Relaxed structures from a DFT study of interstitial H at the coherent twin boundary on (111) in BP (F-43m)

They can include metastable forms and reference structures, such as a clean host or a free molecule. Learned potentials proposed many of the starting structures, and made any amorphous part.

A guest at one site (B168HP168, charge +1), relaxed in r2SCAN:
337
Lattice="9.6231 -5.5559 0 0 11.1118 0 0 0 36.7155" pbc="T T T"
P 4.821 -2.775 1.932
P 8.031 -2.773 1.935
P 0.006 0.001 1.934
P 3.226 0.004 1.937
P 6.428 0.002 1.932
P 1.617 2.787 1.94
P 4.863 2.806 1.893
P 8.038 2.782 1.929
P 0.01 5.56 1.933
P 3.218 5.563 1.932
P 6.431 5.568 1.928
P 1.616 8.339 1.934
B 3.265 1.881 2.532
B 6.425 -3.697 2.592
B 1.609 -0.915 2.594
B 4.824 -0.924 2.59
B 8.031 -0.923 2.593
B 0.009 1.845 2.6
B 6.437 1.855 2.582
B 1.614 4.636 2.59
B 4.83 4.647 2.582
B 8.026 4.632 2.592
B 0.012 7.411 2.593
B 3.217 7.413 2.593
P 3.481 2.008 4.448
P 6.445 1.858 4.549
P 4.844 4.666 4.549
P 9.533 -3.711 4.567
P 4.81 -0.934 4.551
P 8.019 -0.931 4.557
H 2.11 1.525 4.629
P 9.618 1.834 4.557
P 1.606 4.624 4.551
P 8.014 4.623 4.557
P 3.201 7.406 4.557
P 6.394 7.416 4.557
P 1.579 10.129 4.558
B 6.414 -1.851 5.22
B 4.848 0.908 5.227
B 8.026 0.912 5.222
B 0 3.695 5.226
B 6.42 3.705 5.22
B 9.6 3.672 5.225
B 3.241 3.757 5.218
B 1.601 6.475 5.22
B 4.804 6.501 5.222
B 7.963 6.468 5.23
B 3.206 9.256 5.225
B 1.337 0.766 5.332
P 6.41 -1.856 7.183
P 9.616 -1.855 7.185
P 1.582 0.913 7.231
P 4.808 0.926 7.19
P 8.015 0.92 7.185
P 3.212 3.7 7.184
P 6.414 3.701 7.184
P 9.614 3.69 7.189
P 1.598 6.476 7.183
P 4.805 6.481 7.185
P 8.001 6.477 7.192
P 3.203 9.252 7.185
B 8.012 -2.782 7.842
B 3.205 -0.011 7.838
B 6.411 -0.006 7.84
B 9.618 -0.004 7.841
B 1.597 2.781 7.834
B 4.811 2.776 7.841
B 8.012 2.769 7.843
B 3.202 5.553 7.839
B 6.404 5.551 7.845
B 1.599 8.327 7.841
B 4.807 8.33 7.842
B 9.596 5.538 7.859
P 8.014 -2.782 9.829
P 3.204 -0.005 9.83
P 6.411 -0.004 9.828
P 9.618 -0.004 9.828
P 1.6 2.776 9.827
P 4.808 2.774 9.829
P 8.013 2.772 9.831
P 9.611 5.547 9.841
P 3.203 5.552 9.828
P 6.408 5.551 9.832
P 1.599 8.329 9.829
P 4.807 8.33 9.829
B 6.411 -1.856 10.486
B 9.618 -1.856 10.485
B 1.598 0.921 10.484
B 4.808 0.922 10.486
B 8.014 0.921 10.487
B 3.204 3.7 10.485
B 6.411 3.699 10.488
B 9.618 3.696 10.49
B 1.599 6.477 10.486
B 4.806 6.478 10.487
B 8.01 6.479 10.49
B 3.203 9.254 10.486
P 6.412 -1.855 12.449
P 9.62 -1.856 12.448
P 1.6 0.923 12.448
P 4.808 0.922 12.448
P 8.016 0.922 12.449
P 3.204 3.7 12.448
P 6.412 3.7 12.45
P 1.601 6.478 12.448
P 4.807 6.479 12.449
P 3.204 9.256 12.448
P 9.62 3.699 12.451
P 8.014 6.479 12.451
B 9.62 -3.707 13.1
B 4.808 -0.929 13.1
B 8.016 -0.93 13.1
B 3.204 1.849 13.1
B 6.412 1.848 13.101
B 9.62 1.847 13.101
B 1.601 4.626 13.1
B 4.808 4.626 13.101
B 8.016 4.626 13.101
B 3.204 7.404 13.1
B 6.411 7.405 13.102
B 1.601 10.182 13.1
P 9.621 -3.707 15.065
P 4.81 -0.929 15.065
P 8.018 -0.929 15.065
P 3.206 1.849 15.065
P 6.414 1.849 15.065
P 9.621 1.849 15.066
P 1.602 4.627 15.065
P 4.81 4.627 15.065
P 8.017 4.627 15.066
P 3.206 7.405 15.065
P 6.413 7.405 15.066
P 1.602 10.183 15.065
B 8.018 -2.781 15.717
B 3.206 -0.003 15.717
B 6.414 -0.003 15.717
B 9.622 -0.003 15.718
B 1.602 2.775 15.717
B 4.81 2.775 15.717
B 8.018 2.775 15.718
B 3.206 5.553 15.717
B 6.414 5.553 15.718
B 9.622 5.553 15.717
B 1.602 8.331 15.717
B 4.81 8.331 15.718
P 8.019 -2.78 17.682
P 3.208 -0.002 17.682
P 6.415 -0.002 17.682
P 1.604 2.776 17.682
P 4.811 2.776 17.682
P 8.019 2.776 17.682
P 0 5.554 17.682
P 3.208 5.554 17.682
P 6.415 5.554 17.682
P 1.604 8.332 17.682
P 4.811 8.332 17.682
P 0 11.11 17.682
B 6.415 -1.854 18.335
B 1.604 0.924 18.335
B 4.812 0.924 18.334
B 8.019 0.924 18.335
B 0 3.702 18.335
B 3.208 3.702 18.334
B 6.415 3.702 18.335
B 1.604 6.48 18.335
B 4.812 6.48 18.335
B 8.019 6.48 18.335
B 0 9.258 18.335
B 3.208 9.258 18.335
P 8.021 -4.631 20.299
P 3.209 -1.853 20.299
P 6.417 -1.853 20.299
P 1.605 0.925 20.299
P 4.813 0.925 20.299
P 8.021 0.925 20.299
P 0.002 3.703 20.299
P 3.209 3.703 20.299
P 6.417 3.703 20.299
P 1.605 6.481 20.299
P 4.813 6.481 20.299
P 0.002 9.259 20.299
B 6.417 -3.705 20.952
B 1.606 -0.927 20.952
B 4.813 -0.927 20.952
B 8.021 -0.927 20.952
B 0.002 1.851 20.952
B 3.21 1.851 20.952
B 6.417 1.851 20.952
B 1.606 4.629 20.952
B 4.813 4.629 20.952
B 8.021 4.629 20.952
B 0.002 7.407 20.952
B 3.209 7.407 20.952
P 6.419 -3.704 22.916
P 1.607 -0.926 22.916
P 4.815 -0.926 22.916
P 8.023 -0.926 22.916
P 0.003 1.852 22.916
P 3.211 1.852 22.916
P 6.419 1.852 22.916
P 1.607 4.63 22.916
P 4.815 4.63 22.916
P 8.023 4.63 22.916
P 0.003 7.408 22.916
P 3.211 7.408 22.916
B 4.815 -2.778 23.569
B 8.023 -2.778 23.569
B 0.004 0 23.569
B 3.211 0 23.569
B 6.419 0 23.569
B 1.607 2.778 23.569
B 4.815 2.778 23.569
B 8.023 2.778 23.569
B 0.004 5.556 23.569
B 3.211 5.556 23.569
B 6.419 5.556 23.569
B 1.607 8.334 23.569
P 4.817 -2.777 25.531
P 8.024 -2.777 25.531
P 0.005 0.001 25.531
P 3.213 0.001 25.531
P 6.421 0.001 25.531
P 1.609 2.779 25.531
P 4.817 2.779 25.531
P 8.024 2.779 25.531
P 0.005 5.557 25.531
P 3.213 5.557 25.531
P 6.421 5.557 25.531
P 1.609 8.335 25.531
B 8.025 -4.629 26.186
B 3.213 -1.851 26.186
B 6.421 -1.851 26.186
B 1.609 0.927 26.186
B 4.817 0.927 26.186
B 8.025 0.927 26.186
B 0.005 3.705 26.186
B 3.213 3.705 26.186
B 6.421 3.705 26.186
B 1.609 6.483 26.186
B 4.817 6.483 26.186
B 0.005 9.261 26.186
P 8.026 -4.628 28.173
P 3.215 -1.85 28.173
P 6.422 -1.85 28.173
P 1.611 0.928 28.173
P 4.819 0.928 28.173
P 8.026 0.928 28.173
P 0.007 3.706 28.173
P 3.215 3.706 28.173
P 6.422 3.706 28.173
P 1.611 6.484 28.173
P 4.818 6.484 28.173
P 0.007 9.262 28.173
B 4.819 -2.776 28.833
B 8.027 -2.776 28.833
B 0.008 0.003 28.832
B 3.215 0.002 28.833
B 6.423 0.002 28.833
B 1.611 2.78 28.833
B 4.819 2.78 28.833
B 8.027 2.78 28.832
B 0.007 5.558 28.833
B 3.215 5.558 28.833
B 6.423 5.558 28.832
B 1.611 8.336 28.833
P 4.82 -2.775 30.793
P 8.028 -2.775 30.793
P 0.009 0.004 30.792
P 3.217 0.003 30.793
P 6.424 0.003 30.793
P 1.613 2.781 30.793
P 4.82 2.781 30.793
P 8.028 2.781 30.792
P 0.008 5.559 30.793
P 3.216 5.559 30.793
P 6.424 5.559 30.792
P 1.612 8.337 30.793
B 6.424 -3.701 31.447
B 1.613 -0.922 31.447
B 4.821 -0.923 31.447
B 8.029 -0.923 31.448
B 0.009 1.855 31.447
B 3.217 1.855 31.447
B 6.425 1.855 31.446
B 1.613 4.633 31.447
B 4.82 4.633 31.447
B 8.03 4.634 31.445
B 0.009 7.411 31.447
B 3.217 7.412 31.448
P 6.426 -3.7 33.41
P 1.614 -0.922 33.41
P 4.822 -0.923 33.41
P 8.03 -0.923 33.411
P 0.011 1.856 33.41
P 3.218 1.856 33.41
P 6.426 1.856 33.409
P 1.614 4.635 33.41
P 4.822 4.635 33.409
P 8.032 4.635 33.406
P 0.01 7.412 33.41
P 3.218 7.412 33.411
B 8.031 -4.625 34.064
B 3.218 -1.847 34.066
B 6.426 -1.848 34.066
B 1.614 0.93 34.066
B 4.822 0.929 34.063
B 8.03 0.93 34.065
B 0.011 3.707 34.067
B 3.217 3.708 34.064
B 6.43 3.71 34.058
B 1.614 6.487 34.066
B 4.822 6.486 34.065
B 0.011 9.264 34.064
P 8.032 -4.624 36.027
P 3.219 -1.847 36.03
P 6.427 -1.848 36.03
P 1.614 0.93 36.031
P 4.825 0.93 36.025
P 8.031 0.93 36.028
P 0.012 3.708 36.031
P 3.219 3.71 36.026
P 6.436 3.714 36.017
P 1.614 6.487 36.029
P 4.823 6.487 36.028
P 0.012 9.265 36.027
B 4.822 -2.773 36.685
B 8.032 -2.774 36.686
B 0.01 0.004 36.685
B 3.219 0.007 36.686
B 6.428 0.004 36.684
B 1.616 2.78 36.688
B 4.834 2.789 36.658
B 8.033 2.782 36.681
B 0.011 5.56 36.686
B 3.219 5.562 36.684
B 6.429 5.563 36.681
B 1.615 8.34 36.686

A guest at one site (B168HP168, charge +1), relaxed in r2SCAN:
337
Lattice="9.6231 -5.5559 0 0 11.1118 0 0 0 36.7155" pbc="T T T"
P 9.354 -5.4 1.829
P 4.824 -2.781 1.939
P 8.002 -2.758 1.931
P 3.274 0.004 1.94
P 6.437 0.003 1.938
P 1.615 2.778 1.933
P 4.82 2.771 1.939
P 8.027 2.78 1.932
P 3.215 5.531 1.938
P 0.008 5.556 1.939
P 6.372 5.564 1.93
P 1.658 8.258 1.948
H 0.846 10.333 1.999
B 6.416 -3.703 2.601
B 4.855 -0.933 2.607
B 8.032 -0.916 2.604
B 3.215 1.849 2.607
B 0.001 1.89 2.608
B 6.427 1.851 2.602
B 1.608 4.626 2.602
B 4.803 4.612 2.603
B 7.962 4.63 2.6
B 0.012 7.41 2.607
B 3.251 7.364 2.611
B 1.88 -1.079 2.713
P 6.422 -3.706 4.567
P 1.629 -0.94 4.614
P 4.831 -0.929 4.572
P 8.03 -0.929 4.568
P 0.005 1.846 4.573
P 3.221 1.849 4.568
P 6.427 1.848 4.566
P 1.613 4.624 4.566
P 4.819 4.623 4.568
P 8.024 4.633 4.567
P 0.01 7.4 4.568
P 3.225 7.392 4.575
B 8.025 -4.632 5.223
B 3.24 -1.869 5.241
B 6.43 -1.857 5.225
B 1.618 0.927 5.22
B 4.824 0.923 5.223
B 8.029 0.922 5.222
B 0.011 3.701 5.221
B 3.216 3.7 5.223
B 6.424 3.698 5.22
B 1.615 6.475 5.223
B 4.826 6.472 5.227
B 0.004 9.25 5.216
P 8.028 -4.633 7.187
P 3.226 -1.861 7.198
P 6.427 -1.857 7.188
P 1.613 0.922 7.187
P 4.822 0.922 7.186
P 8.029 0.921 7.186
P 0.01 3.699 7.186
P 3.217 3.7 7.186
P 6.425 3.7 7.185
P 1.614 6.476 7.186
P 4.823 6.475 7.189
P 0.008 9.256 7.185
B 4.827 -2.786 7.846
B 8.03 -2.782 7.841
B 0.009 -0.004 7.839
B 3.219 -0.004 7.84
B 6.425 -0.004 7.84
B 1.614 2.775 7.84
B 4.821 2.774 7.839
B 8.028 2.773 7.839
B 0.009 5.552 7.839
B 3.218 5.551 7.841
B 6.426 5.55 7.842
B 1.614 8.329 7.839
P 4.822 -2.783 9.831
P 8.028 -2.781 9.829
P 0.008 -0.003 9.827
P 3.216 -0.003 9.828
P 6.424 -0.003 9.828
P 1.612 2.775 9.828
P 4.82 2.775 9.827
P 8.028 2.774 9.827
P 0.008 5.552 9.827
P 3.216 5.552 9.828
P 6.424 5.552 9.829
P 1.612 8.33 9.827
B 8.028 -4.633 10.485
B 3.216 -1.856 10.485
B 6.424 -1.855 10.486
B 1.612 0.923 10.485
B 4.82 0.923 10.485
B 8.027 0.923 10.485
B 0.008 3.701 10.485
B 3.216 3.701 10.485
B 6.424 3.7 10.485
B 1.612 6.478 10.485
B 4.82 6.478 10.487
B 0.008 9.257 10.484
P 8.026 -4.633 12.447
P 3.214 -1.854 12.447
P 6.423 -1.854 12.448
P 1.611 0.923 12.447
P 4.818 0.924 12.447
P 8.026 0.924 12.447
P 0.007 3.701 12.447
P 3.215 3.701 12.447
P 6.422 3.701 12.447
P 1.611 6.479 12.447
P 4.818 6.479 12.448
P 0.007 9.257 12.447
B 6.422 -3.706 13.099
B 1.61 -0.928 13.099
B 4.818 -0.928 13.099
B 8.026 -0.928 13.099
B 0.006 1.85 13.099
B 3.214 1.85 13.099
B 6.422 1.849 13.099
B 1.61 4.628 13.099
B 4.818 4.627 13.099
B 8.026 4.627 13.099
B 0.006 7.406 13.099
B 3.214 7.405 13.099
P 6.421 -3.706 15.063
P 1.609 -0.928 15.063
P 4.817 -0.927 15.063
P 8.025 -0.927 15.063
P 0.005 1.85 15.063
P 3.213 1.85 15.063
P 6.421 1.85 15.063
P 1.609 4.628 15.063
P 4.817 4.628 15.063
P 8.024 4.628 15.063
P 0.005 7.406 15.063
P 3.213 7.406 15.063
B 4.816 -2.779 15.716
B 8.024 -2.779 15.716
B 0.005 -0.001 15.716
B 3.212 -0.001 15.716
B 6.42 -0.001 15.716
B 1.609 2.777 15.716
B 4.816 2.776 15.716
B 8.024 2.777 15.716
B 0.005 5.555 15.716
B 3.212 5.555 15.716
B 6.42 5.554 15.716
B 1.609 8.332 15.716
P 4.815 -2.778 17.68
P 8.023 -2.778 17.68
P 0.003 -0.001 17.68
P 3.211 -0.001 17.68
P 6.419 -0.001 17.68
P 1.607 2.777 17.68
P 4.815 2.777 17.68
P 8.023 2.777 17.68
P 0.003 5.555 17.68
P 3.211 5.555 17.68
P 6.419 5.555 17.68
P 1.607 8.333 17.68
B 8.022 -4.63 18.333
B 3.211 -1.852 18.333
B 6.418 -1.852 18.333
B 1.607 0.926 18.333
B 4.815 0.926 18.333
B 8.022 0.926 18.333
B 0.003 3.704 18.333
B 3.211 3.704 18.333
B 6.418 3.704 18.333
B 1.607 6.482 18.333
B 4.815 6.482 18.333
B 0.003 9.259 18.333
P 8.021 -4.629 20.297
P 3.209 -1.851 20.297
P 6.417 -1.851 20.297
P 1.605 0.927 20.297
P 4.813 0.926 20.297
P 8.021 0.926 20.297
P 0.002 3.704 20.297
P 3.209 3.704 20.297
P 6.417 3.704 20.297
P 1.605 6.482 20.297
P 4.813 6.482 20.297
P 0.002 9.26 20.297
B 6.417 -3.703 20.951
B 1.605 -0.925 20.95
B 4.813 -0.925 20.951
B 8.02 -0.925 20.951
B 0.001 1.853 20.951
B 3.209 1.853 20.95
B 6.417 1.853 20.95
B 1.605 4.631 20.951
B 4.813 4.631 20.951
B 8.02 4.631 20.951
B 0.001 7.409 20.95
B 3.209 7.409 20.951
P 6.415 -3.702 22.914
P 1.604 -0.924 22.914
P 4.811 -0.924 22.914
P 8.019 -0.924 22.914
P 0 1.854 22.914
P 3.208 1.854 22.914
P 6.415 1.854 22.914
P 1.604 4.631 22.914
P 4.811 4.631 22.914
P 8.019 4.631 22.914
P 0 7.409 22.914
P 3.208 7.409 22.914
B 4.811 -2.776 23.568
B 8.019 -2.776 23.568
B -0.001 0.002 23.568
B 3.207 0.002 23.568
B 6.415 0.002 23.568
B 1.603 2.78 23.568
B 4.811 2.78 23.568
B 8.019 2.78 23.568
B -0.001 5.558 23.568
B 3.207 5.558 23.568
B 6.415 5.558 23.568
B 1.603 8.335 23.568
P 9.621 -5.553 25.53
P 4.81 -2.775 25.53
P 8.018 -2.775 25.53
P 3.206 0.003 25.53
P 6.414 0.003 25.53
P 9.621 0.003 25.53
P 1.602 2.781 25.53
P 4.81 2.78 25.53
P 8.017 2.78 25.53
P 3.206 5.558 25.53
P 6.414 5.558 25.53
P 1.602 8.336 25.53
B 8.017 -4.627 26.186
B 3.205 -1.849 26.185
B 6.413 -1.849 26.185
B 9.621 -1.849 26.186
B 1.602 0.929 26.186
B 4.809 0.929 26.186
B 8.017 0.929 26.186
B 3.206 3.707 26.186
B 6.413 3.706 26.186
B 9.621 3.707 26.185
B 1.602 6.485 26.186
B 4.809 6.485 26.185
P 8.015 -4.626 28.172
P 3.203 -1.848 28.171
P 6.411 -1.848 28.172
P 9.619 -1.848 28.172
P 1.6 0.93 28.172
P 4.808 0.929 28.172
P 8.015 0.929 28.172
P 3.204 3.708 28.172
P 6.411 3.707 28.172
P 9.619 3.708 28.172
P 1.6 6.486 28.172
P 4.807 6.486 28.172
B 9.619 -5.552 28.832
B 4.806 -2.773 28.83
B 8.015 -2.774 28.831
B 3.203 0.004 28.832
B 6.411 0.004 28.832
B 9.619 0.004 28.833
B 1.6 2.782 28.832
B 4.807 2.781 28.832
B 8.015 2.781 28.832
B 3.204 5.56 28.832
B 6.411 5.559 28.831
B 1.599 8.338 28.832
P 9.618 -5.552 30.792
P 4.804 -2.772 30.788
P 8.014 -2.773 30.791
P 3.202 0.005 30.792
P 6.41 0.005 30.792
P 9.618 0.005 30.793
P 1.599 2.783 30.792
P 4.806 2.782 30.793
P 8.014 2.782 30.792
P 3.202 5.561 30.792
P 6.409 5.56 30.791
P 1.598 8.339 30.792
B 6.406 -3.697 31.44
B 9.618 -3.699 31.445
B 1.598 -0.921 31.448
B 4.805 -0.921 31.446
B 8.014 -0.921 31.447
B 3.201 1.856 31.448
B 6.41 1.856 31.448
B 9.618 1.858 31.448
B 1.599 4.635 31.448
B 4.806 4.634 31.447
B 8.014 4.634 31.446
B 3.201 7.413 31.446
P 6.4 -3.694 33.398
P 9.616 -3.696 33.407
P 1.599 -0.921 33.412
P 4.804 -0.92 33.409
P 8.013 -0.92 33.41
P 3.201 1.857 33.411
P 6.409 1.856 33.411
P 9.617 1.858 33.412
P 1.598 4.636 33.411
P 4.805 4.635 33.409
P 8.011 4.634 33.408
P 3.2 7.413 33.408
B 8.001 -4.618 34.04
B 3.202 -1.847 34.067
B 6.408 -1.845 34.063
B 9.617 -1.846 34.066
B 1.596 0.93 34.067
B 4.804 0.93 34.067
B 8.013 0.932 34.067
B 3.202 3.709 34.067
B 6.408 3.708 34.066
B 9.619 3.711 34.069
B 1.598 6.488 34.068
B 4.802 6.487 34.062
P 7.973 -4.602 35.99
P 3.207 -1.85 36.031
P 6.406 -1.84 36.026
P 9.618 -1.844 36.029
P 1.595 0.938 36.034
P 4.804 0.932 36.031
P 8.014 0.93 36.03
P 3.204 3.708 36.029
P 6.407 3.707 36.029
P 9.611 3.709 36.037
P 1.597 6.487 36.032
P 4.797 6.487 36.025
B 9.572 -5.523 36.628
B 4.81 -2.775 36.689
B 8.009 -2.763 36.679
B 3.199 -0.003 36.691
B 6.411 0.007 36.69
B 9.618 0.006 36.69
B 1.599 2.785 36.687
B 4.806 2.781 36.69
B 8.012 2.782 36.687
B 3.201 5.558 36.689
B 6.395 5.561 36.679
B 1.608 8.343 36.697

A guest at one site (B168HP168, charge +1), relaxed in r2SCAN:
337
Lattice="9.6231 -5.5559 0 0 11.1118 0 0 0 36.7155" pbc="T T T"
P 4.819 -2.773 1.932
P 8.026 -2.772 1.932
P 0.006 0.005 1.932
P 3.216 0.003 1.932
P 6.424 0.005 1.931
P 1.61 2.785 1.932
P 4.824 2.786 1.929
P 8.028 2.783 1.93
P 0.007 5.561 1.932
P 3.216 5.562 1.931
P 6.424 5.562 1.93
P 1.611 8.338 1.932
B 6.423 -3.699 2.588
B 1.61 -0.92 2.588
B 4.821 -0.921 2.588
B 8.027 -0.921 2.588
B 0.007 1.856 2.588
B 3.218 1.859 2.576
B 6.426 1.858 2.585
B 1.612 4.637 2.588
B 4.821 4.638 2.585
B 8.026 4.635 2.587
B 0.008 7.414 2.588
B 3.215 7.414 2.588
P 3.242 1.873 4.538
P 6.432 1.859 4.547
P 4.825 4.642 4.547
P 6.422 -3.697 4.551
P 1.614 -0.931 4.552
P 4.823 -0.922 4.551
P 8.027 -0.92 4.55
P 0 1.865 4.552
P 1.613 4.639 4.551
P 8.024 4.633 4.55
P 0.009 7.411 4.551
P 3.216 7.413 4.55
B 8.025 -4.63 5.208
B 3.219 -1.848 5.208
B 6.426 -1.847 5.211
B 1.615 0.933 5.169
B 4.834 0.931 5.205
B 8.03 0.93 5.211
B 0.008 3.713 5.208
B 3.223 3.723 5.205
B 6.422 3.709 5.211
B 1.613 6.49 5.211
B 4.819 6.491 5.211
B 0.001 9.266 5.208
P 1.881 1.087 7.062
P 6.425 -1.851 7.175
P 3.216 -1.846 7.167
P 4.872 0.939 7.166
P 8.029 0.915 7.174
P 0.008 3.709 7.167
P 6.421 3.708 7.175
P 9.607 3.657 7.171
P 3.248 3.75 7.166
P 1.609 6.491 7.175
P 4.806 6.497 7.174
P 7.971 6.494 7.171
B 4.818 -2.769 7.837
B 8.03 -2.777 7.845
B 3.284 0.006 7.826
B 6.442 -0.008 7.84
B 1.645 2.842 7.827
B 4.827 2.788 7.837
B 8.006 2.754 7.842
B 0.01 5.559 7.837
B 3.214 5.584 7.84
B 6.388 5.558 7.842
B 1.609 8.345 7.844
H 0.852 0.485 7.93
B 9.36 5.405 7.94
P 8.014 -2.781 9.831
P 3.205 0.002 9.817
P 6.411 -0.006 9.827
P 9.618 -0.001 9.824
P 1.603 2.776 9.817
P 4.81 2.778 9.825
P 8.006 2.762 9.833
P 3.199 5.557 9.827
P 6.394 5.554 9.833
P 1.598 8.333 9.831
P 4.807 8.332 9.824
P 9.557 5.519 9.896
B 6.408 -1.856 10.487
B 9.619 -1.854 10.48
B 1.583 0.915 10.46
B 4.806 0.927 10.483
B 8.011 0.916 10.49
B 3.205 3.7 10.483
B 6.408 3.701 10.489
B 9.607 3.671 10.512
B 1.596 6.479 10.487
B 4.797 6.481 10.49
B 7.982 6.485 10.512
B 3.203 9.259 10.48
P 9.619 -1.856 12.446
P 1.591 0.919 12.438
P 4.805 0.923 12.446
P 3.201 3.701 12.446
P 3.201 9.26 12.446
P 6.408 -1.855 12.45
P 8.012 0.919 12.452
P 6.407 3.7 12.451
P 9.613 3.69 12.467
P 1.596 6.478 12.45
P 4.801 6.48 12.451
P 8.001 6.482 12.467
B 9.614 -3.707 13.099
B 4.804 -0.928 13.1
B 8.013 -0.932 13.101
B 3.198 1.847 13.093
B 6.408 1.848 13.101
B 9.615 1.841 13.11
B 1.598 4.626 13.1
B 4.803 4.627 13.101
B 8.009 4.625 13.108
B 3.199 7.407 13.101
B 6.401 7.408 13.11
B 1.596 10.181 13.099
P 9.617 -3.707 15.066
P 4.805 -0.928 15.066
P 8.014 -0.93 15.066
P 3.199 1.848 15.062
P 6.408 1.848 15.066
P 9.616 1.846 15.072
P 1.598 4.627 15.066
P 4.804 4.627 15.066
P 8.011 4.626 15.071
P 3.2 7.407 15.066
P 6.406 7.406 15.072
P 1.597 10.184 15.066
B 8.013 -2.781 15.719
B 3.201 -0.003 15.718
B 6.409 -0.003 15.718
B 9.617 -0.005 15.721
B 1.597 2.775 15.718
B 4.803 2.774 15.716
B 8.012 2.774 15.721
B 3.201 5.554 15.718
B 6.407 5.553 15.721
B 9.617 5.553 15.719
B 1.597 8.331 15.719
B 4.803 8.333 15.721
P 8.014 -2.78 17.684
P 3.202 -0.002 17.683
P 6.41 -0.002 17.683
P 9.618 -0.003 17.685
P 1.599 2.776 17.683
P 4.805 2.775 17.682
P 8.013 2.775 17.685
P 3.202 5.554 17.683
P 6.409 5.554 17.685
P 9.618 5.554 17.684
P 1.598 8.332 17.684
P 4.805 8.333 17.685
B 6.41 -1.854 18.336
B 9.618 -1.855 18.337
B 1.599 0.924 18.336
B 4.806 0.924 18.335
B 8.014 0.923 18.337
B 3.202 3.702 18.335
B 6.409 3.701 18.336
B 9.618 3.702 18.336
B 1.599 6.48 18.336
B 4.806 6.48 18.337
B 8.014 6.48 18.336
B 3.202 9.258 18.337
P 6.412 -1.853 20.301
P 9.619 -1.854 20.301
P 1.6 0.925 20.301
P 4.808 0.925 20.3
P 8.015 0.924 20.301
P 3.204 3.703 20.3
P 6.411 3.702 20.3
P 9.619 3.703 20.301
P 1.6 6.481 20.301
P 4.807 6.481 20.301
P 8.015 6.481 20.301
P 3.204 9.259 20.301
B 9.619 -3.705 20.954
B 4.808 -0.927 20.953
B 8.016 -0.927 20.953
B 3.204 1.851 20.953
B 6.412 1.851 20.953
B 9.619 1.851 20.953
B 1.6 4.629 20.953
B 4.808 4.629 20.953
B 8.015 4.629 20.953
B 3.204 7.407 20.953
B 6.412 7.407 20.953
B 1.6 10.185 20.954
P 9.621 -3.704 22.918
P 4.809 -0.926 22.917
P 8.017 -0.926 22.918
P 3.205 1.852 22.917
P 6.413 1.852 22.917
P 9.621 1.852 22.917
P 1.602 4.63 22.917
P 4.809 4.63 22.917
P 8.017 4.63 22.917
P 3.205 7.408 22.918
P 6.413 7.408 22.917
P 1.601 10.186 22.918
B 8.017 -2.778 23.571
B 3.206 0 23.57
B 6.413 0 23.57
B 9.621 0 23.57
B 1.602 2.778 23.57
B 4.809 2.778 23.57
B 8.017 2.778 23.57
B 3.206 5.556 23.57
B 6.413 5.556 23.57
B 9.621 5.556 23.571
B 1.602 8.334 23.571
B 4.809 8.334 23.57
P 4.811 -2.777 25.533
P 8.019 -2.777 25.533
P -0.001 0.001 25.533
P 3.207 0.001 25.533
P 6.415 0.001 25.533
P 1.603 2.779 25.533
P 4.811 2.779 25.533
P 8.019 2.779 25.533
P -0.001 5.557 25.533
P 3.207 5.557 25.533
P 6.415 5.557 25.533
P 1.603 8.335 25.533
B 8.019 -4.629 26.188
B 3.207 -1.851 26.188
B 6.415 -1.851 26.188
B 1.603 0.927 26.188
B 4.811 0.927 26.188
B 8.019 0.927 26.188
B 0 3.705 26.188
B 3.207 3.705 26.188
B 6.415 3.705 26.188
B 1.603 6.483 26.188
B 4.811 6.483 26.188
B -0.001 9.261 26.188
P 8.02 -4.628 28.175
P 3.209 -1.85 28.175
P 6.417 -1.85 28.175
P 1.605 0.928 28.175
P 4.813 0.928 28.175
P 8.02 0.928 28.175
P 0.001 3.706 28.175
P 3.209 3.706 28.175
P 6.417 3.706 28.175
P 1.605 6.484 28.175
P 4.813 6.484 28.175
P 0.001 9.262 28.175
B 4.813 -2.776 28.834
B 8.021 -2.776 28.834
B 0.002 0.002 28.834
B 3.209 0.002 28.834
B 6.417 0.002 28.834
B 1.605 2.78 28.834
B 4.813 2.78 28.834
B 8.021 2.78 28.834
B 0.002 5.558 28.834
B 3.209 5.558 28.834
B 6.417 5.558 28.834
B 1.605 8.336 28.834
P 4.814 -2.775 30.794
P 8.022 -2.775 30.794
P 0.003 0.003 30.794
P 3.211 0.003 30.794
P 6.418 0.003 30.794
P 1.607 2.781 30.794
P 4.814 2.781 30.794
P 8.022 2.781 30.794
P 0.003 5.559 30.794
P 3.21 5.559 30.794
P 6.418 5.559 30.794
P 1.607 8.337 30.794
B 6.419 -3.701 31.448
B 1.607 -0.923 31.448
B 4.815 -0.923 31.448
B 8.023 -0.923 31.448
B 0.003 1.855 31.448
B 3.211 1.855 31.448
B 6.419 1.855 31.448
B 1.607 4.633 31.448
B 4.815 4.633 31.448
B 8.023 4.633 31.448
B 0.003 7.411 31.448
B 3.211 7.411 31.448
P 6.42 -3.7 33.411
P 1.608 -0.922 33.411
P 4.816 -0.923 33.411
P 8.024 -0.922 33.411
P 0.005 1.856 33.411
P 3.212 1.856 33.411
P 6.42 1.855 33.411
P 1.608 4.634 33.411
P 4.816 4.634 33.411
P 8.024 4.634 33.411
P 0.004 7.412 33.411
P 3.212 7.411 33.411
B 8.024 -4.626 34.066
B 3.213 -1.848 34.066
B 6.421 -1.848 34.066
B 1.609 0.93 34.066
B 4.816 0.93 34.066
B 8.024 0.93 34.066
B 0.005 3.708 34.066
B 3.212 3.708 34.066
B 6.42 3.708 34.065
B 1.609 6.486 34.066
B 4.816 6.486 34.066
B 0.005 9.264 34.066
P 8.026 -4.625 36.029
P 3.214 -1.848 36.029
P 6.422 -1.848 36.029
P 1.61 0.93 36.029
P 4.818 0.93 36.029
P 8.026 0.93 36.029
P 0.006 3.709 36.029
P 3.214 3.709 36.029
P 6.422 3.709 36.028
P 1.61 6.487 36.029
P 4.818 6.487 36.029
P 0.006 9.265 36.029
B 4.818 -2.773 36.684
B 8.026 -2.774 36.684
B 0.006 0.005 36.684
B 3.214 0.004 36.684
B 6.422 0.005 36.684
B 1.61 2.783 36.684
B 4.818 2.783 36.682
B 8.026 2.783 36.683
B 0.007 5.561 36.684
B 3.214 5.561 36.684
B 6.422 5.561 36.683
B 1.61 8.339 36.684
